Relaxed crystal structures

Lu3Fe7Co2 (R-3m), relaxed in r2SCAN:
{"group": "R-3m", "cell": {"a": 5.078, "c": 23.962}, "sites": [["Lu", "3a", 0, 0, 0], ["Lu", "6c", 0, 0, 0.1426], ["Fe", "3b", 0, 0, 0.5], ["Fe", "18h", 0.1667, 0.8333, 0.2522], ["Co", "6c", 0, 0, 0.333]]}
